Relaxed crystal structures

Gd2AlGe2 (C2/c), relaxed in r2SCAN:
{"group": "C2/c", "cell": {"a": 10.204, "b": 5.667, "c": 7.754, "beta": 104.95}, "sites": [["Gd", "8f", 0.1456, 0.1288, 0.1476], ["Al", "4e", 0, 0.6594, 0.25], ["Ge", "8f", 0.1364, 0.3717, 0.4981]]}

La2GaGe2 (C2/c), relaxed in r2SCAN:
{"group": "C2/c", "cell": {"a": 10.684, "b": 5.9, "c": 8.098, "beta": 106.04}, "sites": [["La", "8f", 0.144, 0.1308, 0.1455], ["Ga", "4e", 0, 0.6593, 0.25], ["Ge", "8f", 0.1379, 0.3725, 0.4955]]}

Sc2Si2B (Cmcm), relaxed in r2SCAN:
{"group": "Cmcm", "cell": {"a": 3.837, "b": 22.03, "c": 3.578}, "sites": [["Sc", "4c", 0, 0.4274, 0.25], ["Sc", "4c", 0, 0.7016, 0.25], ["B", "4c", 0, 0.1211, 0.25], ["Si", "4c", 0, 0.0307, 0.25], ["Si", "4c", 0, 0.8298, 0.25]]}

Lu2TlPb2 (P4/mbm), relaxed in r2SCAN:
{"group": "P4/mbm", "cell": {"a": 8.116, "c": 4.237}, "sites": [["Lu", "4h", 0.1734, 0.6734, 0.5], ["Tl", "2a", 0, 0, 0], ["Pb", "4g", 0.369, 0.869, 0]]}

Lu2TlPb2 (I4/mmm), relaxed in r2SCAN:
{"group": "I4/mmm", "cell": {"a": 3.723, "c": 19.955}, "sites": [["Lu", "4e", 0, 0, 0.4069], ["Tl", "2a", 0, 0, 0], ["Pb", "4e", 0, 0, 0.188]]}

LuPb2 (I4/mmm), no spin, relaxed in r2SCAN:
{"group": "I4/mmm", "cell": {"a": 3.922, "c": 10.9}, "sites": [["Lu", "2a", 0, 0, 0], ["Pb", "4e", 0, 0, 0.3386]]}

Sc2AlSi2 (C2/c), relaxed in r2SCAN:
{"group": "C2/c", "cell": {"a": 9.378, "b": 5.25, "c": 7.329, "beta": 105.15}, "sites": [["Sc", "8f", 0.1464, 0.134, 0.1483], ["Al", "4e", 0, 0.6753, 0.25], ["Si", "8f", 0.1417, 0.3641, 0.4994]]}
